Relaxed structures from a DFT study of the reaction CH4* → CH3* + H* on Mo(110) precovered with 7.1 CH3 per nm²

They can include metastable forms and reference structures, such as a clean host or a free molecule. Learned potentials proposed many of the starting structures, and made any amorphous part.

A slab (C8H24Mo64), relaxed in rev-vdW-DF2 with the first 32 atoms held:
96
Lattice="10.9074 0 0 -3.6358 10.2836 0 0 0 25" pbc="T T F"
Mo 0 0 6
Mo 2.727 0 6
Mo 5.454 0 6
Mo 8.181 0 6
Mo -0.909 2.571 6
Mo 1.818 2.571 6
Mo 4.545 2.571 6
Mo 7.272 2.571 6
Mo -1.818 5.142 6
Mo 0.909 5.142 6
Mo 3.636 5.142 6
Mo 6.363 5.142 6
Mo -2.727 7.713 6
Mo 0 7.713 6
Mo 2.727 7.713 6
Mo 5.454 7.713 6
Mo 0.909 1.285 8.226
Mo 3.636 1.285 8.226
Mo 6.363 1.285 8.226
Mo 9.089 1.285 8.226
Mo 0 3.856 8.226
Mo 2.727 3.856 8.226
Mo 5.454 3.856 8.226
Mo 8.181 3.856 8.226
Mo -0.909 6.427 8.226
Mo 1.818 6.427 8.226
Mo 4.545 6.427 8.226
Mo 7.272 6.427 8.226
Mo -1.818 8.998 8.226
Mo 0.909 8.998 8.226
Mo 3.636 8.998 8.226
Mo 6.363 8.998 8.226
Mo 4.562 2.556 10.448
Mo 9.986 2.59 10.446
Mo -0.001 0.011 10.488
Mo 1.814 2.573 10.48
Mo 7.254 2.576 10.459
Mo 0.921 5.136 10.464
Mo 3.655 5.125 10.479
Mo 6.356 5.136 10.454
Mo 9.082 5.133 10.467
Mo -0.016 7.703 10.455
Mo 2.741 7.722 10.454
Mo 5.465 7.717 10.457
Mo 8.152 7.723 10.462
Mo -0.911 10.274 10.465
Mo 1.808 10.28 10.47
Mo 4.575 10.279 10.457
Mo 6.378 1.267 12.546
Mo 9.075 1.222 12.636
Mo 0.892 1.34 12.589
Mo 2.713 3.829 12.574
Mo 8.182 3.917 12.609
Mo 1.755 6.356 12.63
Mo 4.513 6.382 12.593
Mo -0.921 6.493 12.568
Mo 7.327 6.526 12.614
Mo 3.601 8.909 12.634
Mo 0.973 8.968 12.65
Mo -1.716 9.069 12.617
Mo 3.68 1.32 12.691
Mo -0.066 3.858 12.758
Mo 5.457 3.913 12.773
Mo 6.302 8.999 12.768
C 2.02 0.446 14.371
C 5.392 2.018 14.422
C 1.669 4.666 14.4
C 9.429 4.117 14.605
C 4.953 5.218 14.631
C 7.04 7.752 14.617
C 2.124 8.731 14.594
C 9.377 0.066 14.66
H 8.3 4 14.694
H 4.53 6.275 14.684
H 7.501 6.717 14.704
H -1.675 9.67 14.746
H 1.171 0.996 14.85
H 8.906 1.093 14.756
H 6.249 1.389 14.788
H 5.63 3.04 14.805
H 2.492 4.051 14.84
H 1.799 5.693 14.827
H 3.197 8.992 14.807
H 2.923 0.843 14.877
H 0.751 4.271 14.876
H 4.516 1.701 15.017
H -1.287 5.085 15.105
H 1.961 7.775 15.116
H 1.551 9.512 15.133
H 5.902 5.294 15.183
H 6.128 7.698 15.232
H 7.777 8.369 15.152
H 5.022 9.71 15.194
H 10.293 0.112 15.267
H -1.102 3.305 15.254
H 4.242 4.657 15.254
